Relaxed structures: P63/mcm Ti5Si3(0001) on Pm-3n Nb3Au(111)

1 cell of Ti5Si3(0001) on 1 of Nb3Au(111), with [2-1-10] along [10-1]; the film is strained by −1.1% and −1.1% in the plane and +0.5% along its normal. The learned potential PET-MAD placed the film on the substrate, for up to three pairs of terminations. DFT then relaxed up to 6 Å on each side of the interface, with the rest of the substrate held and the rest of the film rigid, and the same atoms of each slab alone.

The interface (8 Au, 24 Nb, 15 Si and 25 Ti atoms), relaxed in r2SCAN+rVV10:
72
Lattice="7.3587 0 0 -3.6793 6.3728 0 0 0 38.4" pbc="T T F"
Au -0.007 4.253 7.183
Nb 1.726 0.169 7.862
Nb 6.346 1.427 7.865
Nb 2.949 4.786 7.864
Au 3.676 2.122 8.371
Nb 0.849 2.538 9.197
Nb -1.915 4.368 9.198
Nb 1.059 5.843 9.198
Au 0.002 0 10.129
Nb 2.783 0.534 10.628
Nb 5.501 2.143 10.629
Nb 2.748 3.698 10.631
Au -0.002 4.245 11.414
Nb 5.471 0 12.207
Nb 0.944 1.63 12.211
Nb 4.62 4.74 12.211
Au 3.679 2.124 12.916
Nb -0.933 5.907 13.644
Nb -0.938 2.635 13.706
Nb 1.858 4.237 13.674
Au 3.67 6.356 14.415
Nb 1.836 2.066 15.143
Nb 4.611 0.572 15.187
Nb 4.565 3.667 15.206
Au -0.075 4.335 15.847
Nb 2.798 4.772 16.69
Nb -1.946 6.332 16.724
Nb -0.855 1.49 16.814
Au 3.592 2.072 17.422
Nb 0.964 2.842 17.905
Nb -1.87 4.068 18.223
Nb 1.062 6.01 18.229
Si 3.724 5.898 18.945
Ti 2.423 0.441 19.736
Si 4.553 1.979 19.752
Ti 2.526 3.619 19.851
Ti -0.216 1.91 20.001
Si 0.052 4.443 19.96
Ti 1.674 6.202 20.94
Ti -2.29 4.22 20.966
Si -0.701 5.86 22.217
Ti 3.338 1.994 22.319
Si 5.949 2.014 22.321
Ti 0.605 0.436 22.401
Ti 0.59 3.569 22.415
Si 2.944 4.498 22.387
Ti -2.159 4.154 23.599
Ti 1.487 6.263 23.597
Ti 2.413 0.444 24.9
Ti -0.322 2.013 24.901
Si 4.398 2.017 24.9
Ti 2.408 3.596 24.903
Si 0.05 4.526 24.903
Si 3.731 5.881 24.901
Ti -2.18 4.142 26.183
Ti 1.499 6.265 26.183
Si 5.968 2.016 27.426
Si 2.946 4.522 27.429
Si -0.733 5.884 27.427
Ti 0.585 0.429 27.466
Ti 3.334 2.016 27.469
Ti 0.584 3.603 27.467
Ti -2.179 4.14 28.773
Ti 1.499 6.267 28.773
Ti 2.409 0.446 29.86
Ti -0.319 2.019 29.859
Ti 2.411 3.592 29.86
Si 4.415 2.018 30.111
Si 0.042 4.542 30.102
Si 3.722 5.87 30.105
Ti -2.183 4.149 31.301
Ti 1.496 6.262 31.302

The strained slab of P63/mcm Ti5Si3(0001) alone (15 Si and 25 Ti atoms), relaxed in r2SCAN+rVV10:
40
Lattice="7.3587 0 0 -3.6793 6.3728 0 0 0 25.6" pbc="T T F"
Si 4.338 2.016 6.986
Si 0.071 4.479 6.986
Si 3.75 5.925 6.991
Ti 2.425 0.402 7.184
Ti -0.37 2.016 7.184
Ti 2.424 3.628 7.182
Ti -2.185 4.138 8.124
Ti 1.492 6.264 8.124
Ti 0.581 0.435 9.585
Ti 3.319 2.015 9.583
Si 5.937 2.015 9.572
Ti 0.581 3.596 9.583
Si 2.951 4.54 9.569
Si -0.729 5.864 9.572
Ti -2.187 4.141 10.842
Ti 1.494 6.263 10.842
Ti 2.407 0.442 12.132
Ti -0.328 2.011 12.132
Si 4.392 2.016 12.132
Ti 2.402 3.595 12.134
Si 0.044 4.524 12.134
Si 3.724 5.88 12.132
Ti -2.187 4.14 13.415
Ti 1.493 6.263 13.415
Ti 0.579 0.427 14.698
Ti 3.327 2.014 14.7
Si 5.961 2.015 14.657
Ti 0.577 3.601 14.699
Si 2.94 4.521 14.66
Si -0.739 5.882 14.659
Ti -2.185 4.138 16.005
Ti 1.492 6.266 16.005
Ti 2.402 0.444 17.092
Ti -0.326 2.018 17.09
Ti 2.405 3.591 17.092
Si 4.408 2.017 17.342
Si 0.036 4.54 17.333
Si 3.715 5.868 17.336
Ti -2.189 4.148 18.533
Ti 1.49 6.26 18.533

The interface (8 Au, 24 Nb, 15 Si and 25 Ti atoms), relaxed in r2SCAN+rVV10:
72
Lattice="7.3587 0 0 -3.6793 6.3728 0 0 0 38.4" pbc="T T F"
Au -0.007 4.253 7.414
Nb 1.726 0.169 8.093
Nb 6.346 1.427 8.095
Nb 2.949 4.786 8.094
Au 3.676 2.122 8.602
Nb 0.849 2.538 9.428
Nb -1.915 4.368 9.429
Nb 1.059 5.843 9.428
Au 0.002 0 10.36
Nb 2.783 0.534 10.859
Nb 5.501 2.143 10.86
Nb 2.748 3.698 10.862
Au -0.002 4.245 11.644
Nb 5.471 0 12.438
Nb 0.944 1.63 12.441
Nb 4.62 4.74 12.442
Au 3.679 2.124 13.147
Nb -0.941 2.64 13.895
Nb 1.863 4.239 13.893
Nb -0.921 5.869 13.893
Au 0.001 0 14.691
Nb 4.698 0.479 15.357
Nb 1.747 2.07 15.357
Nb 4.6 3.83 15.355
Au 0.003 4.252 16.104
Nb 1.784 0.003 17.055
Nb -0.887 1.547 17.056
Nb 2.79 4.836 17.058
Au 3.683 2.129 17.203
Nb 0.974 2.757 18.404
Nb -1.775 4.16 18.406
Nb 0.81 5.843 18.406
Ti -0.001 0.013 19.385
Ti 3.679 2.14 19.632
Si 5.14 0.381 20.836
Si 1.426 1.753 20.84
Ti -0.931 2.663 20.843
Ti 1.853 4.256 20.841
Si 4.472 4.284 20.837
Ti -0.922 5.873 20.841
Ti -0.001 0.015 22.106
Ti 3.681 2.14 22.143
Si 2.231 0.391 23.402
Si 5.919 1.76 23.406
Ti 0.915 2.679 23.39
Ti -1.831 4.265 23.388
Si 2.889 4.269 23.404
Ti 0.916 5.849 23.388
Ti 0.002 0.015 24.676
Ti 3.678 2.14 24.676
Si 5.129 0.402 25.951
Si 1.449 1.754 25.953
Ti -0.914 2.689 25.951
Ti 1.822 4.261 25.953
Si 4.463 4.264 25.951
Ti -0.906 5.842 25.951
Ti 0 0.015 27.235
Ti 3.679 2.14 27.235
Si 2.228 0.407 28.514
Si 5.908 1.75 28.513
Ti 0.913 2.684 28.479
Ti -1.824 4.266 28.478
Si 2.905 4.264 28.517
Ti 0.912 5.845 28.482
Ti 0.001 0.016 29.927
Ti 3.681 2.138 29.927
Ti -0.89 2.714 30.913
Ti 1.796 4.265 30.919
Ti -0.891 5.815 30.915
Si 5.118 0.38 31.017
Si 1.439 1.776 31.015
Si 4.489 4.263 31.014

The strained slab of P63/mcm Ti5Si3(0001) alone (15 Si and 25 Ti atoms), relaxed in r2SCAN+rVV10:
40
Lattice="7.3587 0 0 -3.6793 6.3728 0 0 0 25.6" pbc="T T F"
Ti 0.002 0.032 7.051
Ti 3.682 2.152 7.051
Si 5.132 0.416 8.221
Si 1.451 1.768 8.221
Si 4.463 4.277 8.217
Ti -0.922 2.676 8.516
Ti 1.855 4.277 8.517
Ti -0.924 5.882 8.515
Ti 0.003 0.028 9.578
Ti 3.681 2.154 9.577
Si 2.235 0.409 10.934
Si 5.914 1.772 10.934
Ti 0.92 2.687 10.901
Ti -1.834 4.277 10.9
Si 2.894 4.277 10.936
Ti 0.92 5.867 10.901
Ti 0.003 0.028 12.181
Ti 3.681 2.152 12.181
Si 5.131 0.414 13.468
Si 1.451 1.767 13.471
Ti -0.912 2.701 13.469
Ti 1.824 4.274 13.471
Si 4.465 4.277 13.469
Ti -0.904 5.854 13.468
Ti 0.002 0.027 14.753
Ti 3.681 2.153 14.753
Si 2.23 0.42 16.032
Si 5.91 1.762 16.031
Ti 0.915 2.697 15.997
Ti -1.822 4.279 15.995
Si 2.907 4.276 16.035
Ti 0.914 5.857 16
Ti 0.003 0.029 17.445
Ti 3.683 2.151 17.445
Ti -0.888 2.727 18.43
Ti 1.798 4.278 18.436
Ti -0.889 5.828 18.433
Si 5.12 0.393 18.535
Si 1.441 1.789 18.533
Si 4.491 4.275 18.531

The interface (8 Au, 24 Nb, 15 Si and 25 Ti atoms), relaxed in r2SCAN+rVV10:
72
Lattice="7.3587 0 0 -3.6793 6.3728 0 0 0 38.4" pbc="T T F"
Au -0.007 4.253 6.991
Nb 1.726 0.169 7.67
Nb 6.346 1.427 7.673
Nb 2.949 4.786 7.671
Au 3.676 2.122 8.179
Nb 0.849 2.538 9.005
Nb -1.915 4.368 9.006
Nb 1.059 5.843 9.005
Au 0.002 0 9.937
Nb 2.783 0.534 10.436
Nb 5.501 2.143 10.437
Nb 2.748 3.698 10.439
Au -0.002 4.245 11.221
Nb 5.471 0 12.015
Nb 0.944 1.63 12.018
Nb 4.62 4.74 12.019
Au 3.679 2.124 12.724
Nb -0.944 2.628 13.473
Nb 1.871 4.238 13.471
Nb -0.928 5.879 13.475
Au 7.358 0 14.263
Nb 4.594 0.578 15.01
Nb 1.886 2.107 15.013
Nb 4.563 3.691 15.006
Au 0.002 4.25 15.596
Nb 1.828 0.023 16.545
Nb 6.424 1.571 16.549
Nb 2.788 4.778 16.548
Au 3.682 2.124 17.438
Nb 0.913 2.755 17.865
Nb -1.749 4.203 17.864
Nb 0.838 5.788 17.868
Ti 0.003 0.001 18.724
Ti 2.771 0.547 19.827
Ti 5.509 2.124 19.828
Ti 2.769 3.709 19.822
Si 0.779 2.03 20.243
Si -2.307 4.689 20.243
Si 1.539 6.031 20.245
Ti 0.002 4.25 21.016
Ti 0.005 0.002 21.387
Si -0.763 2.172 22.483
Si 2.186 4.625 22.482
Si -1.412 5.953 22.485
Ti 4.599 0.572 22.596
Ti 1.879 2.109 22.595
Ti 4.571 3.696 22.595
Ti 0.003 0.002 23.837
Ti 0.005 4.249 23.792
Ti 2.776 0.546 25.11
Si 0.785 2.125 25.112
Ti 5.502 2.13 25.11
Ti 2.77 3.702 25.112
Si -2.227 4.636 25.11
Si 1.452 5.99 25.11
Ti 0.003 0.001 26.39
Ti 0.004 4.249 26.387
Si -0.779 2.144 27.645
Si 2.218 4.625 27.647
Si -1.428 5.981 27.645
Ti 4.606 0.541 27.671
Ti 1.85 2.12 27.672
Ti 4.596 3.717 27.672
Ti 0.004 0.003 28.941
Ti 0.002 4.248 29.084
Ti 2.767 0.578 30.044
Ti 5.477 2.112 30.043
Ti 2.798 3.694 30.045
Si 0.767 2.112 30.286
Si -2.231 4.658 30.287
Si 1.47 5.983 30.283
Ti 7.356 0.002 31.447

The strained slab of P63/mcm Ti5Si3(0001) alone (15 Si and 25 Ti atoms), relaxed in r2SCAN+rVV10:
40
Lattice="7.3587 0 0 -3.6793 6.3728 0 0 0 25.92" pbc="T T F"
Ti 0.006 0.01 6.599
Si 0.81 2.135 7.734
Si -2.235 4.628 7.737
Si 1.444 6.017 7.735
Ti 2.749 0.539 8.023
Ti 5.535 2.122 8.024
Ti 2.77 3.747 8.026
Ti 0.008 4.258 8.953
Ti 0.005 0.012 9.099
Ti 4.61 0.547 10.38
Ti 1.847 2.128 10.381
Si -0.773 2.154 10.422
Ti 4.598 3.73 10.382
Si 2.218 4.637 10.422
Si -1.428 5.985 10.42
Ti 0.006 0.011 11.665
Ti 0.006 4.258 11.679
Ti 2.778 0.555 12.962
Si 0.787 2.134 12.964
Ti 5.504 2.139 12.961
Ti 2.772 3.711 12.964
Si -2.225 4.645 12.961
Si 1.454 5.999 12.962
Ti 0.004 0.01 14.242
Ti 0.006 4.258 14.239
Ti 4.608 0.549 15.523
Ti 1.852 2.129 15.524
Si -0.777 2.153 15.497
Ti 4.598 3.726 15.524
Si 2.22 4.634 15.498
Si -1.426 5.99 15.497
Ti 0.006 0.011 16.793
Ti 0.004 4.257 16.936
Ti 2.769 0.587 17.895
Ti 5.479 2.12 17.895
Ti 2.8 3.703 17.897
Si 0.769 2.121 18.137
Si -2.229 4.667 18.139
Si 1.472 5.992 18.134
Ti -0.001 0.011 19.299
